Relaxed structures: LaOI on ZrS2

In the stack, the two sheets are strained by up to about 3% to share a cell.

The stack (I22La22O22S32Zr16), relaxed in r2SCAN+rVV10:
114
Lattice="13.1748 0 0 4.0038 14.2663 0 0 0 26.5827" pbc="T T F"
S 11.142 0.601 7.003
S 1.512 1.491 7.006
S 5.055 2.383 7.004
S 8.6 3.273 7.005
S 12.143 4.164 7.003
S 2.513 5.056 7.004
S 6.056 5.949 7.001
S 9.6 6.841 7.003
S 13.144 7.735 7
S 3.513 8.625 7.002
S 7.057 9.516 7
S 10.602 10.406 7.002
S 14.146 11.299 7
S 4.516 12.191 7.003
S 8.059 13.084 7.001
S 11.603 13.976 7.004
Zr 3.544 0.891 8.444
Zr 7.088 1.783 8.443
Zr 10.632 2.675 8.443
Zr 1.001 3.567 8.443
Zr 4.546 4.46 8.443
Zr 8.089 5.352 8.443
Zr 11.632 6.244 8.442
Zr 15.175 7.135 8.441
Zr 5.545 8.026 8.441
Zr 9.089 8.916 8.44
Zr 12.634 9.807 8.44
Zr 3.003 10.699 8.44
Zr 6.547 11.59 8.44
Zr 10.09 12.482 8.441
Zr 13.635 13.373 8.442
Zr 4.004 14.265 8.443
S 5.575 0.29 9.887
S 9.12 1.183 9.893
S 12.664 2.075 9.892
S 3.034 2.968 9.891
S 6.577 3.861 9.885
S 10.121 4.754 9.878
S 13.662 5.646 9.873
S 4.03 6.536 9.873
S 7.573 7.426 9.879
S 11.12 8.317 9.884
S 14.666 9.209 9.884
S 5.04 10.101 9.879
S 8.584 10.991 9.872
S 12.128 11.88 9.869
S 15.667 12.771 9.872
S 6.036 13.663 9.88
I 2.289 0.823 13.409
I 6.245 2.115 13.407
I 10.203 3.408 13.41
I 14.164 4.704 13.414
I 4.95 6.003 13.413
I 8.906 7.302 13.409
I 12.858 8.599 13.405
I 3.634 9.896 13.408
I 7.588 11.195 13.415
I 11.547 12.496 13.418
I 15.508 13.795 13.414
La 8.876 0.819 15.302
La 12.833 2.116 15.302
La 3.615 3.412 15.302
La 7.572 4.708 15.302
La 11.529 6.006 15.303
La 2.312 7.303 15.303
La 6.269 8.6 15.303
La 10.226 9.897 15.304
La 14.183 11.194 15.303
La 4.966 12.492 15.303
La 8.922 13.789 15.302
O 0.31 0.17 16.499
O 6.897 0.17 16.493
O 4.267 1.466 16.499
O 10.854 1.466 16.493
O 1.637 2.764 16.494
O 8.224 2.764 16.5
O 5.594 4.061 16.494
O 12.181 4.061 16.5
O 2.964 5.358 16.499
O 9.551 5.357 16.492
O 6.921 6.656 16.498
O 13.508 6.656 16.491
O 4.29 7.952 16.492
O 10.877 7.952 16.5
O 8.247 9.249 16.491
O 14.834 9.249 16.498
O 5.617 10.545 16.499
O 12.205 10.545 16.492
O 9.574 11.842 16.499
O 16.161 11.842 16.492
O 6.944 13.139 16.492
O 13.531 13.139 16.499
La 2.289 0.819 17.689
La 6.246 2.116 17.69
La 10.203 3.412 17.689
La 14.16 4.709 17.689
La 4.942 6.006 17.689
La 8.899 7.302 17.689
La 12.856 8.6 17.689
La 3.639 9.897 17.689
La 7.596 11.194 17.689
La 11.553 12.492 17.689
La 15.51 13.788 17.689
I 8.876 0.819 19.585
I 12.833 2.115 19.585
I 3.616 3.412 19.585
I 7.572 4.709 19.584
I 11.53 6.006 19.585
I 2.312 7.303 19.585
I 6.269 8.6 19.584
I 10.226 9.897 19.584
I 14.183 11.194 19.585
I 4.965 12.491 19.585
I 8.923 13.788 19.585
